Relaxed structures: amorphous Hf46Al32Si22 oxide

A learned potential made each cell by melting and quenching, and DFT then relaxed it at 0 K.

A cell of the glass, with its volume free (Al10Hf16O63Si8), relaxed in r2SCAN+rVV10:
97
Lattice="10.564 0 0 0 10.564 0 0 0 10.564" pbc="T T T"
O 4.861 0.394 0.002
O 6.503 6.148 0.113
O 0.956 4.954 0.336
Hf 2.28 6.405 0.345
O 7.299 9.05 0.445
Al 6.019 7.81 0.593
O 7.824 1.358 0.707
Si 8.809 8.326 0.719
Hf 1.356 0.57 0.83
O 7.795 3.971 1.041
O 5.238 2.609 1.176
Al 4.49 4.133 1.341
Si 4.762 1.119 1.471
O 1.444 7.91 1.461
O 0.601 2.383 1.632
O 9.359 9.574 1.617
Hf 9.121 2.593 1.702
Al 7.218 5.484 1.729
O 8.383 7.073 1.706
Al 7.552 10.466 1.776
O 3.185 1.098 1.966
O 3.349 6.656 2.317
O 5.921 7.691 2.346
O 5.786 0.23 2.403
O 3.133 4.071 2.406
O 5.576 5.001 2.458
O 0.955 10.41 2.614
Si 2.459 7.973 2.698
O 3.473 9.244 2.943
Hf 1.262 3.768 3.022
O 0.583 5.602 2.983
O 8.551 1.057 3.132
O 7.598 9.37 3.328
O 9.477 3.591 3.402
O 7.924 5.597 3.49
Al 7.887 7.515 3.457
Hf 9.793 9.91 3.659
Hf 5.38 8.899 3.835
Hf 2.468 0.431 3.948
Hf 4.151 5.479 3.892
O 1.73 7.821 4.167
O 9.536 7.914 4.178
O 1.709 2.314 4.38
Si 8.458 4.405 4.526
O 4.077 1.645 4.655
O 2.385 4.725 4.741
Hf 0.264 6.443 4.671
O 4.244 7.283 4.782
O 6.769 7.674 4.879
Hf 7.472 1.042 5
O 7.547 3.092 4.982
O 0.798 10.333 4.978
O 5.96 10.308 5.243
Al 3.134 3.12 5.313
O 4.727 4.147 5.472
O 9.769 4.842 5.54
O 3.382 9.851 5.483
O 9.032 0.062 5.598
O 7.478 5.277 5.917
Hf 2.619 8.011 6.125
Hf 4.55 0.723 6.381
O 1.072 6.729 6.497
Al 0.085 10.273 6.577
O 6.215 1.806 6.672
Hf 6.302 3.873 6.826
Hf 6.962 7.176 6.757
O 3.044 2.175 6.892
Al 9.082 5.177 7.211
O 8.883 7.011 7.176
O 1.31 9.108 7.227
O 3.94 7.641 7.514
O 0.314 1.166 7.666
O 5.87 5.799 7.822
O 8.15 3.836 7.884
O 6.312 8.686 7.896
O 9.627 9.615 7.988
Al 1.785 2.128 8.123
Hf 0.09 7.669 8.3
O 4.151 10.131 8.275
Si 4.821 8.553 8.471
O 8.284 1.231 8.621
O 1.266 3.651 8.601
O 10.12 5.498 8.637
Si 9.689 0.5 8.739
O 5.882 3.583 9.009
O 1.748 7.151 9.245
O 2.607 1.453 9.532
Al 5.485 5.282 9.469
Si 0.215 4.333 9.588
Si 3.531 0.122 9.71
Hf 7.662 2.798 9.662
O 9.641 7.894 10.027
O 4.723 8.087 10.012
O 9.644 3.271 10.133
O 10.39 0.514 10.173
O 4.021 5.143 10.488
O 2.498 9.749 10.475

A cell of the glass, with its volume free (Al12Hf16O64Si7), relaxed in r2SCAN+rVV10:
99
Lattice="10.4568 0 0 0 10.4568 0 0 0 10.4568" pbc="T T T"
O 3.484 3.323 0.066
O 3.834 8.918 0.124
Al 8.948 1.97 0.4
O 4.173 6.148 0.409
O 9.634 8.395 0.413
O 6.975 4.927 0.628
Hf 5.055 4.43 0.722
O 6.552 7.456 0.782
O 1.209 5.002 0.91
O 10.188 2.973 1.169
O 1.549 9.246 1.326
O 8.591 0.201 1.409
O 7.422 2.292 1.441
Hf 6.449 0.488 1.503
O 9.615 5.996 1.472
O 4.552 1.263 1.603
Si 9.317 9.271 1.747
Hf 4.619 7.74 1.814
Si 10.128 4.417 1.902
Hf 7.623 6.232 2.086
O 2.534 3.25 2.445
O 2.718 6.779 2.483
O 5.876 9.271 2.496
Si 3.85 2.355 2.595
O 4.995 3.588 2.618
O 8.562 4.317 2.618
O 8.295 8.273 2.58
O 5.575 6.086 2.714
Al 2.255 5.021 2.758
O 10.301 9.59 3.065
Hf 1.76 8.508 3.214
O 3.646 9.043 3.166
O 0.565 4.598 3.326
O 6.679 0.964 3.589
Hf 7.752 2.704 3.574
O 3.755 1.522 4.013
Al 5.115 4.935 4.024
O 9.641 1.848 4.171
O 7.88 6.502 4.179
Al 7.749 8.256 4.243
Hf 5.029 10.168 4.241
O 3.348 4.935 4.331
O 0.839 7.184 4.438
O 6.447 3.881 4.613
Hf 10.255 0.089 4.904
O 1.601 9.826 4.929
O 6.306 8.789 5.029
Hf 0.217 3.548 5.055
O 8.791 3.953 5.168
O 8.965 8.934 5.446
O 5.555 5.977 5.494
O 1.614 2.252 5.598
Al 3.546 1.895 5.75
Hf 7.477 5.317 5.78
O 3.933 9.139 5.754
O 5.203 1.047 5.946
Si 0.739 6.712 5.952
Al 3.143 5.019 6.112
O 1.305 5.158 6.056
O 9.62 6.584 6.451
O 3.826 3.462 6.63
Hf 5.232 7.788 6.608
O 7.352 7.249 6.845
Si 8.793 7.964 6.8
O 3.612 6.486 6.914
O 0.217 0.305 6.988
O 1.249 7.802 7.011
Hf 2.318 9.516 7.021
O 7.909 0.883 7.154
O 2.876 1.042 7.198
O 10.205 2.971 7.198
Al 6.224 0.608 7.295
Al 1.19 1.83 7.402
O 8.079 4.607 7.656
O 6.121 9.34 7.849
Al 9.208 0.227 8.104
O 8.948 8.843 8.148
O 3.807 8.666 8.152
Si 9.424 3.847 8.309
Hf 3.921 2.787 8.621
O 5.061 1.077 8.706
O 5.615 6.934 8.682
O 2.792 4.9 8.751
O 1.815 2.56 8.873
O 0.102 4.8 9.047
Hf 3.55 6.69 8.984
O 1.826 9.957 9.071
O 5.623 3.957 9.183
Al 4.854 9.791 9.212
Al 7.301 4.69 9.358
Hf 7.146 8.018 9.41
O 8.402 6.38 9.463
O 9.553 0.972 9.567
O 8.508 3.306 9.561
O 1.755 7.456 9.847
Al 1.747 3.999 9.939
Hf 10.339 6.575 10.189
Si 2.142 9.033 10.323
O 6.355 9.809 10.251

A cell of the glass, with its volume free (Al12Hf16O64Si7), relaxed in r2SCAN+rVV10:
99
Lattice="10.4298 0 0 0 10.4298 0 0 0 10.4298" pbc="T T T"
O 3.085 1.34 0.082
O 8.241 3.214 0.076
O 7.252 5.563 0.262
O 0.92 5.99 0.816
O 0.144 8.613 0.816
Hf 4.906 0.673 0.852
O 0.577 1.553 0.855
O 2.501 3.892 0.927
Al 4.109 4.815 0.899
O 5.517 7.413 0.921
O 3.334 9.277 0.897
O 7.022 10.408 0.905
Hf 9.062 4.908 1.01
Hf 1.5 10.043 1.121
O 3.355 6.145 1.729
Al 6.583 6.304 1.883
O 5.49 4.644 1.994
O 8.398 6.593 2.327
Hf 3.944 8.032 2.331
O 5.886 1.705 2.351
O 3.238 1.118 2.521
O 0.107 4.101 2.453
O 7.892 4.072 2.537
O 5.276 9.698 2.454
Al 7.219 0.158 2.646
Hf 1.623 2.272 2.572
O 0.831 0.013 2.914
O 8.68 1.32 2.89
Hf 1.721 5.567 2.881
O 1.807 7.672 2.886
O 8.428 9.274 3.111
O 5.62 6.921 3.341
Hf 6.058 3.368 3.443
O 2.561 3.84 3.598
Al 9.69 0.014 3.71
Hf 9.173 3.08 3.733
Al 8.843 7.674 3.699
Hf 4.52 0.354 4.019
O 0.514 2.032 4.239
O 3.393 9.063 4.189
O 6.537 0.294 4.299
O 4.674 2.332 4.546
O 0.569 6.09 4.502
O 3.294 6.393 4.552
Si 4.916 6.366 4.695
O 10.212 8.704 4.804
O 7.456 3.224 4.914
O 5.185 4.781 4.941
Hf 1.81 7.902 4.944
O 7.994 7.006 5.086
O 8.983 0.556 5.377
Hf 3.502 3.553 5.572
O 9.786 3.756 5.552
Al 7.211 0.408 5.842
O 2.52 1.314 5.827
O 5.463 7.357 5.865
Al 0.472 5.239 6.135
O 4.782 10.427 6.104
Si 7.027 7.597 6.221
O 1.649 3.87 6.336
Al 9.462 9.487 6.309
Hf 0.551 2.081 6.382
O 7.555 9.163 6.448
Si 3.282 0.095 6.641
O 1.674 6.606 6.684
Hf 8.086 3.657 6.832
O 2.372 9.142 6.776
O 0.3 0.097 7.047
O 6.986 1.687 6.973
O 4.251 3.171 7.307
O 9.468 5.405 7.264
O 7.239 6.761 7.63
O 9.842 8.28 7.591
O 9.417 2.526 7.726
Al 0.957 9.159 8.038
O 3.496 0.714 8.144
Al 8.973 6.837 8.147
Hf 5.491 2.004 8.247
Al 2.588 6.668 8.207
O 6.781 3.795 8.339
O 1.277 2.207 8.543
O 4.173 7.309 8.482
O 2.28 5.176 9.047
O 1.415 7.699 9.147
Si 2.29 1.14 9.159
O 5.789 0.144 9.266
O 8.593 0.409 9.344
Hf 5.816 6.944 9.429
O 1.363 10.23 9.404
O 7.302 8.434 9.471
Hf 9.716 2.038 9.702
O 9.479 6.587 9.821
Si 7.277 9.999 9.793
O 5.011 5.051 9.866
O 0.056 3.99 10.11
Al 6.54 3.962 10.108
O 5.501 2.492 10.251
Si 1.503 4.627 10.285
Si 0.383 7.325 10.37
